Relaxed structures from a DFT study of interstitial O near the interface of SiO2 on Si(110)

They can include metastable forms and reference structures, such as a clean host or a free molecule. Learned potentials proposed many of the starting structures, and made any amorphous part.

A periodic cell (H6O74Si152), relaxed in r2SCAN:
232
Lattice="10.8886 0 0 0 11.5491 0 -0.1241 0.8352 31.0585" pbc="T T T"
Si 1.527 4.104 0.523
Si 1.503 0.324 0.6
Si 7.927 2.168 0.616
Si 7.961 6.089 0.62
Si 2.871 6.056 0.665
Si 1.441 7.905 0.664
Si 2.727 9.877 0.696
Si 6.635 0.215 0.826
Si 2.91 2.207 0.757
Si 6.672 4.142 0.836
Si 6.69 8.043 0.844
Si 8.075 9.931 0.795
Si 9.503 2.209 2.423
Si 0.032 4.124 2.423
Si 9.519 6.047 2.435
Si 0.014 0.307 2.48
Si -0.004 7.965 2.541
Si 9.545 9.916 2.61
Si 4.072 6.047 2.687
Si 3.995 9.891 2.684
Si 5.349 0.256 2.755
Si 4.053 2.213 2.781
Si 5.402 4.126 2.772
Si 5.384 8 2.762
Si 8.184 2.203 4.441
Si 8.188 6.049 4.446
Si 1.292 0.289 4.495
Si 1.286 4.134 4.465
Si 2.654 6.05 4.547
Si 1.297 7.97 4.523
Si 8.181 9.907 4.545
Si 6.817 0.278 4.57
Si 2.636 2.213 4.609
Si 6.834 4.128 4.59
Si 6.827 7.977 4.587
Si 2.635 9.904 4.57
Si 10.852 0.282 6.444
Si 9.495 2.203 6.412
Si 10.847 4.133 6.416
Si 9.493 6.057 6.42
Si 5.421 0.283 6.472
Si 4.054 2.211 6.487
Si 5.429 4.13 6.483
Si 4.054 6.05 6.454
Si 5.421 7.977 6.48
Si 10.852 7.975 6.465
Si 4.051 9.905 6.462
Si 9.503 9.904 6.481
Si 8.129 2.206 8.348
Si 1.331 4.131 8.347
Si 1.339 0.282 8.368
Si 6.767 0.281 8.398
Si 2.696 2.209 8.403
Si 6.77 4.131 8.408
Si 2.7 6.053 8.383
Si 8.126 6.058 8.352
Si 1.339 7.976 8.386
Si 6.763 7.98 8.411
Si 2.7 9.904 8.398
Si 8.126 9.904 8.392
Si -0.031 0.282 10.291
Si 5.409 0.281 10.322
Si 4.047 2.207 10.33
Si 9.492 2.205 10.273
Si -0.036 4.134 10.272
Si 5.409 4.132 10.332
Si 4.049 6.056 10.317
Si 9.49 6.058 10.276
Si -0.029 7.978 10.313
Si 5.41 7.982 10.34
Si 4.048 9.904 10.336
Si 9.502 9.904 10.301
Si 2.671 2.206 12.239
Si 8.134 2.208 12.207
Si 1.317 4.138 12.205
Si 2.686 6.061 12.238
Si 8.131 6.059 12.206
Si 8.151 9.908 12.226
Si 1.319 11.826 12.228
Si 6.777 11.821 12.235
Si 6.768 4.132 12.253
Si 1.318 7.98 12.258
Si 6.781 7.997 12.259
Si 2.679 9.903 12.262
Si 9.507 2.204 14.117
Si -0.029 4.139 14.134
Si 4.084 6.097 14.14
Si 9.488 6.064 14.124
Si 5.389 11.815 14.142
Si 4.041 2.181 14.151
Si 5.382 4.122 14.17
Si -0.036 7.981 14.199
Si 5.417 8.013 14.189
Si 4.009 9.902 14.216
Si 9.493 9.901 14.16
Si -0.037 11.825 14.154
Si 1.51 4.169 15.917
Si 8.135 2.197 16.013
Si 8.066 6.05 15.995
Si 8.088 9.913 16.047
Si 2.731 2.17 16.097
Si 6.744 4.111 16.082
Si 2.744 6.123 16.055
Si 1.269 11.848 16.114
Si 6.744 11.838 16.053
Si 1.269 7.975 16.18
Si 6.725 8.008 16.157
Si 2.638 9.911 16.175
Si 9.48 5.892 17.823
Si 0.373 4.404 17.887
Si 9.384 2.012 18.002
Si 4.09 2.195 18.037
Si 5.412 4.133 18.049
Si 4.082 6.067 17.998
Si 9.384 9.827 17.984
Si 10.769 11.655 18.031
Si 5.428 11.805 18.011
Si 10.668 7.887 18.063
Si 5.339 7.997 18.119
O 10.717 2.914 18.217
Si 3.965 9.983 18.152
O 8.326 2.605 19.1
O 8.588 5.363 19.108
H 3.192 2.19 19.23
O 1.249 4.734 19.218
O 6.405 11.677 19.333
O 8.482 10.021 19.36
O 0.856 11.651 19.36
O 6.289 4.168 19.459
O 3.34 6.2 19.472
O 3.083 10.242 19.537
O 6.136 7.714 19.557
Si 7.881 4.04 19.721
Si 2.104 5.572 20.293
Si 1.741 10.71 20.338
Si 7.407 10.818 20.262
Si 0.289 7.966 20.355
O 0.932 9.388 20.776
O 1.208 6.75 20.932
H 9.85 7.885 20.987
Si 6.108 8.171 21.104
O 6.63 9.703 21.14
O 8.316 4.016 21.257
O 8.088 11.867 21.287
O 2.6 4.613 21.479
O 1.993 11.527 21.695
O 4.624 8.174 21.768
O 6.988 7.177 22.057
O 3.114 2.158 22.352
O 5.013 3.989 22.385
Si 3.412 3.735 22.535
Si 8.764 4.555 22.699
O 9.194 6.124 22.741
Si 7.729 0.811 22.787
O 6.618 1.978 22.814
Si 2.129 1.012 22.925
O 10.024 3.714 23.229
Si 8.115 7.234 23.239
O 0.754 1.689 23.446
Si 6.125 3.391 23.41
Si 4.454 8.315 23.375
O 8.437 8.827 23.416
O 9.074 1.274 23.525
O 7.427 4.333 23.606
O 7.073 11.14 23.584
O 3.218 9.269 23.742
Si 10.246 2.284 23.96
O 4.13 6.847 23.998
O 5.836 8.902 24.002
O 2.981 4.075 24.068
Si 7.254 9.671 24.18
O 2.756 11.784 24.206
H 0.381 9.266 24.58
O 0.812 10.122 24.565
Si 2.414 10.282 24.719
O 7.849 6.813 24.803
O 5.381 3.271 24.855
Si 3.931 3.804 25.362
Si 3.625 6.693 25.535
O 10.13 2.522 25.567
O 2.019 6.943 25.629
O 7.612 9.858 25.747
O 10.3 7.16 25.901
O 9.097 4.878 26.122
O 4.035 5.239 26.118
Si 8.823 6.47 26.057
H 6.769 12.228 26.24
O 3.276 2.684 26.308
O 2.869 10.031 26.261
O 4.38 7.857 26.352
Si 9.473 3.429 26.735
Si 0.817 7.025 26.704
Si 6.805 10.86 26.754
O 5.315 10.299 26.92
Si 4.081 9.293 27.039
O 8.129 2.798 27.397
O 8.132 7.035 27.401
O 1.374 1.301 27.563
Si 2.652 2.271 27.727
O 0.876 5.742 27.657
O 1.035 8.292 27.671
O 10.482 3.566 27.999
O 7.488 10.833 28.22
O 9.866 12.011 28.335
O 2.18 3.619 28.501
O 9.702 9.408 28.488
O 3.735 1.468 28.626
Si 0.797 4.452 28.602
O 3.868 8.922 28.604
O 7.363 4.955 28.691
Si 0.544 12.114 28.736
O 5.924 2.833 28.839
Si 7.445 3.356 28.758
Si 7.411 6.554 28.76
O 5.905 7.153 28.842
Si 0.377 9.17 28.84
O 1.124 10.608 28.907
Si 8.941 10.785 28.874
Si 4.759 8.009 29.611
Si 4.806 2.048 29.688
O 8.297 2.92 30.08
O 0.557 4.868 30.147
O 8.29 6.985 30.067
O 0.672 1.327 30.163
O 0.491 8.5 30.304
O 3.755 7.014 30.408
O 5.533 0.885 30.543
O 8.859 10.873 30.481
O 5.516 9.005 30.632
H 3.544 10.71 30.612
O 4.013 3.031 30.701
H 5.584 5.038 30.766

A periodic cell (H6O74Si152, charge +1, net moment 1 μB), relaxed in r2SCAN:
232
Lattice="10.8886 0 0 0 11.5491 0 -0.1241 0.8352 31.0585" pbc="T T T"
Si 1.525 4.102 0.513
Si 1.502 0.323 0.588
Si 7.928 2.165 0.607
Si 7.961 6.088 0.612
Si 2.913 2.204 0.748
Si 2.873 6.052 0.656
Si 1.44 7.905 0.654
Si 2.728 9.874 0.685
Si 6.632 0.214 0.82
Si 6.67 4.142 0.829
Si 6.688 8.044 0.837
Si 8.078 9.931 0.786
Si 9.502 2.21 2.415
Si 0.033 4.121 2.415
Si 9.517 6.048 2.43
Si 0.017 0.303 2.473
Si -0.003 7.961 2.535
Si 9.544 9.917 2.604
Si 4.07 6.05 2.68
Si 3.991 9.892 2.676
Si 5.348 0.253 2.75
Si 4.051 2.214 2.775
Si 5.403 4.123 2.766
Si 5.386 7.998 2.758
Si 8.184 2.199 4.432
Si 8.189 6.046 4.439
Si 1.29 0.291 4.488
Si 1.284 4.136 4.457
Si 2.655 6.046 4.542
Si 1.294 7.972 4.517
Si 8.181 9.903 4.539
Si 6.813 0.28 4.565
Si 2.637 2.209 4.606
Si 6.831 4.131 4.587
Si 6.824 7.979 4.585
Si 2.636 9.9 4.566
Si 10.852 0.277 6.439
Si 9.491 2.206 6.406
Si 10.848 4.128 6.41
Si 9.489 6.059 6.415
Si 5.421 0.28 6.469
Si 4.05 2.213 6.485
Si 5.43 4.126 6.48
Si 4.05 6.053 6.451
Si 5.422 7.973 6.478
Si 10.853 7.97 6.461
Si 4.047 9.908 6.46
Si 9.499 9.907 6.478
Si 8.131 2.201 8.345
Si 1.325 4.135 8.345
Si 8.127 6.053 8.35
Si 1.333 0.286 8.367
Si 6.763 0.284 8.396
Si 2.696 2.205 8.403
Si 6.766 4.133 8.407
Si 2.699 6.049 8.381
Si 1.332 7.981 8.386
Si 6.759 7.983 8.411
Si 2.699 9.901 8.397
Si 8.127 9.899 8.391
Si -0.03 0.279 10.294
Si 5.409 0.277 10.324
Si 4.043 2.21 10.332
Si 9.487 2.209 10.275
Si -0.035 4.13 10.273
Si 5.41 4.128 10.333
Si 4.044 6.06 10.318
Si 9.484 6.061 10.277
Si -0.031 7.974 10.317
Si 5.41 7.979 10.341
Si 4.042 9.908 10.338
Si 9.497 9.909 10.305
Si 2.671 2.202 12.245
Si 8.133 2.206 12.21
Si 1.315 4.14 12.206
Si 2.686 6.058 12.241
Si 8.129 6.057 12.208
Si 8.149 9.907 12.232
Si 1.315 11.829 12.233
Si 6.771 11.827 12.24
Si 6.763 4.135 12.257
Si 1.314 7.982 12.263
Si 6.777 8.001 12.264
Si 2.678 9.899 12.267
Si 9.503 2.206 14.123
Si -0.029 4.137 14.137
Si 4.082 6.1 14.143
Si 9.484 6.067 14.128
Si 5.385 11.812 14.149
Si 4.035 2.187 14.16
Si 5.382 4.12 14.177
Si -0.036 7.978 14.205
Si 5.418 8.012 14.195
Si 4.004 9.904 14.223
Si 9.49 9.904 14.167
Si -0.038 11.824 14.162
Si 1.511 4.175 15.918
Si 8.13 2.194 16.017
Si 8.065 6.047 15.997
Si 2.728 2.17 16.11
Si 6.74 4.111 16.091
Si 2.746 6.125 16.058
Si 8.087 9.91 16.053
Si 1.266 11.85 16.122
Si 6.739 11.838 16.057
Si 1.268 7.979 16.187
Si 6.723 8.007 16.164
Si 2.637 9.912 16.182
Si 9.48 5.897 17.827
Si 0.375 4.405 17.894
Si 9.382 2.011 18.006
Si 4.089 2.194 18.048
Si 4.079 6.068 18.006
Si 9.383 9.826 17.991
Si 10.769 11.653 18.041
Si 5.429 11.805 18.019
Si 5.41 4.133 18.062
Si 10.672 7.886 18.07
Si 5.339 7.996 18.128
O 10.72 2.91 18.195
Si 3.965 9.983 18.161
O 8.329 2.614 19.099
O 8.585 5.369 19.106
H 3.187 2.182 19.238
O 1.247 4.725 19.226
O 6.416 11.68 19.329
O 8.481 10.015 19.363
O 0.858 11.649 19.363
O 6.292 4.171 19.465
O 3.325 6.206 19.469
O 3.082 10.241 19.54
O 6.138 7.714 19.56
Si 7.884 4.046 19.729
Si 2.1 5.569 20.301
Si 1.743 10.711 20.347
Si 7.409 10.819 20.268
Si 0.287 7.966 20.368
O 0.935 9.386 20.779
O 1.197 6.743 20.936
H 9.842 7.891 20.987
Si 6.108 8.171 21.11
O 6.625 9.706 21.138
O 8.329 4.023 21.259
O 8.095 11.868 21.286
O 2.607 4.613 21.48
O 1.998 11.529 21.698
O 4.622 8.171 21.767
O 6.992 7.179 22.056
O 3.123 2.158 22.35
O 5.02 3.992 22.385
Si 3.42 3.734 22.539
Si 8.772 4.56 22.705
O 9.2 6.13 22.743
Si 7.736 0.815 22.789
O 6.628 1.984 22.808
Si 2.137 1.016 22.929
O 10.032 3.718 23.232
Si 8.117 7.237 23.241
O 0.763 1.694 23.446
Si 6.132 3.393 23.41
Si 4.453 8.316 23.376
O 8.436 8.831 23.416
O 9.083 1.276 23.521
O 7.433 4.337 23.606
O 7.077 11.144 23.582
O 3.215 9.267 23.741
Si 10.254 2.285 23.959
O 4.135 6.847 23.999
O 5.835 8.908 23.997
O 2.988 4.074 24.07
Si 7.253 9.676 24.18
O 2.763 11.785 24.208
H 0.374 9.276 24.581
O 0.811 10.13 24.561
Si 2.413 10.283 24.718
O 7.85 6.815 24.804
O 5.388 3.27 24.855
Si 3.94 3.805 25.363
Si 3.631 6.692 25.536
O 10.136 2.521 25.566
O 2.025 6.94 25.63
O 7.606 9.861 25.749
O 10.303 7.159 25.898
O 9.099 4.877 26.12
O 4.043 5.238 26.12
Si 8.827 6.469 26.053
H 6.762 12.233 26.241
O 3.284 2.685 26.31
O 2.865 10.029 26.26
O 4.384 7.857 26.354
Si 9.475 3.428 26.731
Si 0.821 7.023 26.7
Si 6.799 10.864 26.753
O 5.311 10.303 26.927
Si 4.079 9.293 27.036
O 8.131 2.798 27.393
O 8.137 7.033 27.4
O 1.377 1.298 27.559
Si 2.654 2.27 27.723
O 0.879 5.742 27.658
O 1.035 8.29 27.67
O 10.481 3.563 27.998
O 7.484 10.836 28.221
O 9.867 12.011 28.33
O 2.18 3.613 28.506
O 9.699 9.406 28.489
O 3.733 1.465 28.63
Si 0.797 4.449 28.596
O 3.864 8.921 28.604
O 7.364 4.954 28.7
Si 0.544 12.112 28.728
O 5.929 2.829 28.84
Si 7.448 3.355 28.751
Si 7.414 6.554 28.754
O 5.909 7.153 28.843
Si 0.375 9.168 28.834
O 1.122 10.606 28.911
Si 8.939 10.786 28.866
Si 4.758 8.008 29.603
Si 4.808 2.045 29.683
O 8.3 2.918 30.077
O 0.555 4.864 30.145
O 8.291 6.988 30.066
O 0.669 1.325 30.159
O 0.489 8.495 30.301
O 3.758 7.01 30.406
O 5.53 0.88 30.543
O 8.86 10.878 30.477
O 5.509 9.002 30.634
H 3.55 10.712 30.607
O 4.021 3.03 30.703
H 5.578 5.034 30.764

A periodic cell (H6O74Si152, charge +1, net moment 1 μB), relaxed in r2SCAN:
232
Lattice="10.8886 0 0 0 11.5491 0 -0.1241 0.8352 31.0585" pbc="T T T"
Si 1.531 4.086 0.536
Si 1.513 0.317 0.601
Si 7.93 2.159 0.628
Si 7.964 6.079 0.632
Si 2.865 6.043 0.678
Si 1.439 7.898 0.663
Si 2.729 9.866 0.699
Si 6.635 0.208 0.84
Si 2.918 2.196 0.773
Si 6.673 4.132 0.842
Si 8.081 9.931 0.799
Si 6.7 8.037 0.852
Si 9.502 2.195 2.435
Si 0.029 4.109 2.433
Si 9.52 6.034 2.446
Si 0.013 0.293 2.481
Si -0.006 7.952 2.545
Si 9.544 9.903 2.619
Si 4.067 6.039 2.699
Si 3.992 9.88 2.69
Si 5.346 0.244 2.766
Si 4.056 2.202 2.797
Si 5.398 4.118 2.777
Si 5.384 7.991 2.768
Si 1.286 0.275 4.499
Si 8.178 2.189 4.451
Si 1.281 4.12 4.477
Si 8.182 6.035 4.452
Si 1.291 7.957 4.528
Si 6.813 0.263 4.579
Si 2.628 2.199 4.618
Si 6.829 4.115 4.594
Si 2.647 6.038 4.559
Si 6.822 7.963 4.597
Si 2.628 9.89 4.574
Si 8.175 9.892 4.554
Si 10.842 0.265 6.449
Si 9.487 2.187 6.424
Si 10.837 4.117 6.43
Si 9.485 6.041 6.425
Si 5.41 0.268 6.475
Si 4.042 2.193 6.497
Si 5.416 4.113 6.483
Si 4.043 6.034 6.465
Si 5.41 7.96 6.488
Si 10.842 7.959 6.467
Si 4.042 9.889 6.466
Si 9.493 9.887 6.492
Si 1.323 0.26 8.377
Si 6.752 0.264 8.401
Si 2.681 2.188 8.414
Si 8.115 2.188 8.358
Si 1.317 4.111 8.366
Si 6.756 4.112 8.404
Si 2.684 6.033 8.395
Si 8.11 6.039 8.352
Si 1.326 7.96 8.388
Si 6.748 7.96 8.421
Si 2.687 9.885 8.397
Si 8.108 9.886 8.4
Si 4.029 2.188 10.343
Si 9.476 2.182 10.288
Si 5.396 4.109 10.324
Si 10.832 4.111 10.291
Si 4.032 6.032 10.33
Si 9.478 6.037 10.269
Si 10.836 7.962 10.307
Si 4.032 9.883 10.335
Si 9.47 9.882 10.319
Si 5.389 11.81 10.32
Si 10.836 11.805 10.301
Si 5.392 7.958 10.351
Si 8.115 2.17 12.224
Si 1.285 4.115 12.235
Si 6.765 4.111 12.234
Si 2.649 6.038 12.241
Si 8.127 6.035 12.197
Si 1.295 7.962 12.245
Si 1.298 11.805 12.235
Si 6.747 11.801 12.237
Si 2.643 2.192 12.251
Si 6.752 7.944 12.281
Si 2.657 9.878 12.254
Si 8.115 9.875 12.254
Si 9.495 2.16 14.145
Si 5.359 4.125 14.123
Si 9.48 6.059 14.118
Si 5.327 11.808 14.115
Si 4.003 2.204 14.169
Si 10.809 4.105 14.167
Si 3.981 6.031 14.182
Si 5.373 7.943 14.21
Si -0.031 7.966 14.198
Si 4.03 9.855 14.172
Si 9.477 9.876 14.182
Si -0.025 11.788 14.186
Si 7.997 2.169 15.96
Si 6.724 4.148 16.02
Si 8.065 6.096 15.982
Si 1.448 11.745 16.043
Si 6.659 11.798 16.018
Si 1.238 4.013 16.119
Si 2.616 5.958 16.126
Si 1.33 7.959 16.146
Si 8.044 9.912 16.056
Si 2.73 2.172 16.155
Si 6.664 7.988 16.192
Si 2.765 9.821 16.155
Si 9.464 6.374 17.819
Si 9.403 10.088 17.941
Si 5.503 4.113 18.016
Si -0.049 4.513 18.044
Si 4.002 5.945 18.037
Si 10.8 8.21 18.023
Si 0.205 11.684 17.99
Si 5.423 11.773 18.017
Si 8.96 2.077 18.11
Si 4.136 2.188 18.079
O 10.538 1.68 18.183
Si 5.279 7.898 18.175
Si 4.026 9.917 18.192
O 9.265 3.707 18.616
O 6.673 4.115 19.23
O 8.511 6.113 19.184
H 3.265 2.222 19.292
O 6.417 11.703 19.328
O 0.882 4.394 19.373
O 3.063 5.899 19.389
O 8.564 10.146 19.358
O 1.013 11.389 19.36
Si 8.152 4.605 19.598
O 6.055 7.631 19.619
O 3.255 10.152 19.643
Si 1.848 5.348 20.288
Si 7.431 10.858 20.26
Si 0.287 7.991 20.353
Si 1.898 10.57 20.437
O 0.957 6.582 20.809
H 9.827 8.067 20.935
O 1.167 9.219 20.922
O 8.596 4.237 21.072
Si 6.104 8.181 21.137
O 6.676 9.694 21.084
O 8.083 11.917 21.287
O 2.407 4.51 21.526
O 2.033 11.48 21.743
O 4.63 8.23 21.811
O 6.998 7.203 22.088
O 4.921 4.011 22.294
O 3.107 2.117 22.408
Si 3.338 3.706 22.552
Si 8.828 4.652 22.626
O 6.587 2.034 22.73
Si 7.686 0.858 22.782
O 9.244 6.218 22.761
Si 2.101 0.985 22.968
O 10.005 3.74 23.212
Si 6.091 3.461 23.292
Si 8.122 7.285 23.277
O 0.7 1.676 23.396
O 7.394 4.42 23.351
Si 4.449 8.35 23.421
O 9.011 1.328 23.544
O 8.419 8.88 23.453
O 7.015 11.18 23.554
O 3.211 9.298 23.787
Si 10.219 2.307 23.952
O 4.129 6.87 24.014
O 5.832 8.936 24.042
O 2.969 4.077 24.087
Si 7.233 9.734 24.204
O 2.681 11.789 24.281
O 0.786 10.085 24.627
H 0.351 9.235 24.726
O 5.418 3.369 24.771
O 7.849 6.819 24.819
Si 2.383 10.273 24.787
Si 3.965 3.824 25.355
O 10.141 2.543 25.555
Si 3.629 6.706 25.555
O 2.023 6.95 25.648
O 7.602 9.96 25.758
O 10.302 7.151 25.903
O 9.08 4.871 26.116
O 4.048 5.249 26.124
Si 8.825 6.467 26.073
H 6.664 0.735 26.275
O 3.369 2.673 26.304
O 2.864 10.03 26.315
O 4.388 7.867 26.367
Si 9.479 3.43 26.742
Si 0.816 7.029 26.72
Si 6.774 10.92 26.792
O 5.317 10.29 26.988
Si 4.08 9.287 27.085
O 8.143 2.789 27.407
O 8.14 7.036 27.417
O 1.409 1.305 27.544
Si 2.692 2.272 27.71
O 0.876 5.752 27.677
O 1.015 8.305 27.673
O 10.5 3.566 27.991
O 7.498 10.916 28.235
O 9.894 12.042 28.338
O 2.208 3.629 28.459
O 9.694 9.443 28.493
O 3.754 1.466 28.63
Si 0.818 4.445 28.6
O 3.853 8.887 28.637
O 7.386 4.946 28.695
Si 0.576 12.129 28.727
Si 7.46 3.348 28.771
Si 7.419 6.545 28.775
Si 0.367 9.187 28.845
O 5.938 2.83 28.855
O 5.909 7.134 28.856
O 1.134 10.615 28.905
Si 8.953 10.831 28.883
Si 4.763 7.982 29.635
Si 4.815 2.046 29.701
O 8.31 2.911 30.094
O 8.297 6.977 30.081
O 0.715 1.343 30.152
O 0.581 4.837 30.15
O 0.481 8.51 30.306
O 3.769 6.983 30.437
O 8.871 10.907 30.492
O 5.534 0.879 30.557
O 5.521 8.989 30.643
H 3.551 10.698 30.62
O 4.014 3.027 30.708
H 5.59 5.025 30.769

A periodic cell (H6O74Si152, charge +2), relaxed in r2SCAN:
232
Lattice="10.8886 0 0 0 11.5491 0 -0.1241 0.8352 31.0585" pbc="T T T"
Si 1.53 4.083 0.523
Si 1.515 0.316 0.587
Si 7.937 2.154 0.617
Si 7.968 6.077 0.623
Si 2.872 6.036 0.667
Si 1.44 7.897 0.651
Si 2.736 9.861 0.686
Si 6.633 0.209 0.832
Si 2.928 2.191 0.763
Si 6.675 4.132 0.835
Si 6.698 8.04 0.843
Si 8.088 9.931 0.788
Si 9.503 2.194 2.429
Si 0.035 4.102 2.426
Si 9.52 6.034 2.441
Si 0.021 0.287 2.472
Si 0.002 7.945 2.538
Si 9.545 9.904 2.613
Si 4.067 6.039 2.693
Si 3.991 9.879 2.681
Si 5.35 0.236 2.762
Si 4.056 2.203 2.792
Si 5.406 4.11 2.771
Si 5.39 7.984 2.765
Si 8.181 2.183 4.443
Si 8.188 6.029 4.447
Si 1.286 0.275 4.492
Si 1.28 4.12 4.471
Si 1.291 7.957 4.523
Si 8.181 9.884 4.548
Si 6.812 0.264 4.576
Si 2.635 2.19 4.616
Si 6.828 4.117 4.595
Si 2.654 6.029 4.555
Si 6.821 7.963 4.598
Si 2.635 9.882 4.57
Si 10.846 0.259 6.444
Si 9.485 2.188 6.423
Si 10.841 4.109 6.427
Si 9.485 6.042 6.425
Si 5.414 0.26 6.475
Si 4.042 2.193 6.5
Si 5.42 4.106 6.484
Si 4.041 6.033 6.468
Si 5.412 7.954 6.489
Si 10.847 7.952 6.465
Si 4.041 9.889 6.466
Si 9.492 9.888 6.491
Si 1.32 0.262 8.377
Si 6.753 0.264 8.403
Si 2.682 2.183 8.416
Si 8.117 2.182 8.36
Si 1.315 4.111 8.369
Si 6.757 4.112 8.408
Si 2.684 6.028 8.396
Si 8.114 6.034 8.354
Si 1.324 7.962 8.391
Si 6.746 7.96 8.424
Si 2.688 9.883 8.397
Si 8.113 9.878 8.402
Si 4.029 2.189 10.348
Si 9.476 2.182 10.298
Si 5.396 4.107 10.326
Si 10.831 4.109 10.296
Si 4.029 6.032 10.335
Si 9.477 6.039 10.275
Si 10.839 7.957 10.312
Si 4.03 9.883 10.337
Si 9.469 9.883 10.328
Si 5.389 11.806 10.32
Si 10.837 11.802 10.303
Si 5.391 7.955 10.355
Si 8.106 2.171 12.231
Si 1.283 4.115 12.241
Si 6.765 4.115 12.24
Si 2.651 6.033 12.247
Si 8.128 6.037 12.202
Si 1.299 11.805 12.237
Si 6.744 11.803 12.241
Si 2.641 2.192 12.256
Si 6.75 7.946 12.285
Si 1.296 7.962 12.252
Si 2.657 9.877 12.257
Si 8.113 9.875 12.26
Si 5.359 4.122 14.125
Si 9.479 6.063 14.125
Si 5.318 11.809 14.112
Si 3.999 2.208 14.175
Si 9.496 2.163 14.161
Si 10.807 4.108 14.175
Si 3.984 6.033 14.191
Si 5.376 7.944 14.215
Si -0.032 7.969 14.203
Si 4.031 9.853 14.172
Si 9.475 9.881 14.189
Si -0.025 11.788 14.188
Si 7.978 2.171 15.957
Si 6.725 4.154 16.027
Si 8.064 6.102 15.989
Si 1.455 11.743 16.039
Si 6.65 11.804 16.015
Si 1.237 4.021 16.127
Si 2.616 5.963 16.129
Si 8.041 9.921 16.061
Si 2.727 2.177 16.162
Si 1.329 7.963 16.15
Si 6.664 7.995 16.197
Si 2.769 9.82 16.153
Si 9.462 6.377 17.826
Si 9.401 10.11 17.948
Si 5.498 4.115 18.022
Si 4 5.949 18.04
Si 10.794 8.22 18.02
Si 0.211 11.703 17.985
Si 5.418 11.774 18.02
O 10.565 1.716 18.122
Si 8.965 2.052 18.147
Si 4.133 2.19 18.086
Si -0.055 4.511 18.053
Si 5.277 7.901 18.18
Si 4.021 9.917 18.196
O 9.262 3.705 18.614
O 6.671 4.12 19.229
O 8.506 6.115 19.185
H 3.257 2.226 19.295
O 6.426 11.702 19.317
O 0.877 4.401 19.38
O 3.057 5.903 19.385
O 8.566 10.136 19.364
O 1.009 11.426 19.363
Si 8.151 4.605 19.601
O 6.057 7.637 19.618
O 3.232 10.149 19.631
Si 1.846 5.357 20.293
Si 7.434 10.86 20.261
Si 0.275 7.999 20.355
Si 1.884 10.586 20.435
O 0.96 6.597 20.806
H 9.811 8.059 20.926
O 1.136 9.243 20.916
O 8.599 4.236 21.072
Si 6.102 8.187 21.138
O 6.669 9.702 21.082
O 8.085 11.923 21.283
O 2.408 4.521 21.529
O 2.042 11.487 21.742
O 4.626 8.234 21.807
O 6.997 7.208 22.085
O 4.924 4.021 22.293
O 3.112 2.126 22.403
Si 3.342 3.715 22.552
Si 8.832 4.657 22.627
O 6.589 2.041 22.722
Si 7.689 0.866 22.779
O 9.245 6.224 22.756
Si 2.109 0.993 22.967
O 10.012 3.748 23.212
Si 6.095 3.467 23.288
Si 8.122 7.289 23.273
O 0.706 1.682 23.392
O 7.399 4.424 23.35
Si 4.447 8.355 23.417
O 9.014 1.337 23.537
O 8.418 8.885 23.45
O 7.019 11.188 23.551
O 3.206 9.299 23.785
Si 10.225 2.312 23.945
O 4.134 6.874 24.012
O 5.829 8.945 24.037
O 2.974 4.082 24.089
Si 7.232 9.74 24.2
O 2.689 11.796 24.28
O 0.785 10.099 24.626
H 0.353 9.244 24.686
O 5.424 3.372 24.769
O 7.85 6.822 24.815
Si 2.383 10.281 24.781
Si 3.973 3.829 25.353
O 10.148 2.543 25.551
Si 3.635 6.707 25.551
O 2.028 6.948 25.644
O 7.596 9.964 25.756
O 10.306 7.148 25.899
O 9.079 4.871 26.113
O 4.056 5.253 26.124
Si 8.828 6.467 26.064
H 6.657 0.74 26.274
O 3.379 2.678 26.304
O 2.863 10.036 26.312
O 4.389 7.87 26.368
Si 9.483 3.43 26.732
Si 0.82 7.028 26.712
Si 6.769 10.925 26.787
O 5.315 10.294 26.999
Si 4.077 9.291 27.079
O 8.149 2.788 27.403
O 8.145 7.035 27.412
O 1.416 1.302 27.539
Si 2.697 2.272 27.703
O 0.882 5.757 27.68
O 1.017 8.306 27.666
O 10.502 3.565 27.985
O 7.498 10.921 28.231
O 9.899 12.042 28.33
O 2.211 3.624 28.463
O 9.694 9.441 28.498
O 3.755 1.464 28.63
Si 0.821 4.443 28.59
O 3.849 8.887 28.635
O 7.393 4.946 28.707
Si 0.58 12.126 28.715
Si 7.468 3.347 28.763
Si 7.423 6.546 28.765
Si 0.369 9.185 28.836
O 5.948 2.827 28.857
O 5.912 7.132 28.853
O 1.135 10.613 28.91
Si 8.954 10.835 28.871
Si 4.763 7.981 29.621
Si 4.821 2.042 29.691
O 0.716 1.34 30.146
O 8.318 2.91 30.091
O 0.581 4.829 30.146
O 8.296 6.986 30.078
O 0.486 8.502 30.299
O 3.774 6.979 30.432
O 8.872 10.919 30.485
O 5.534 0.874 30.554
O 5.518 8.983 30.641
H 3.561 10.702 30.609
O 4.027 3.025 30.709
H 5.592 5.015 30.762
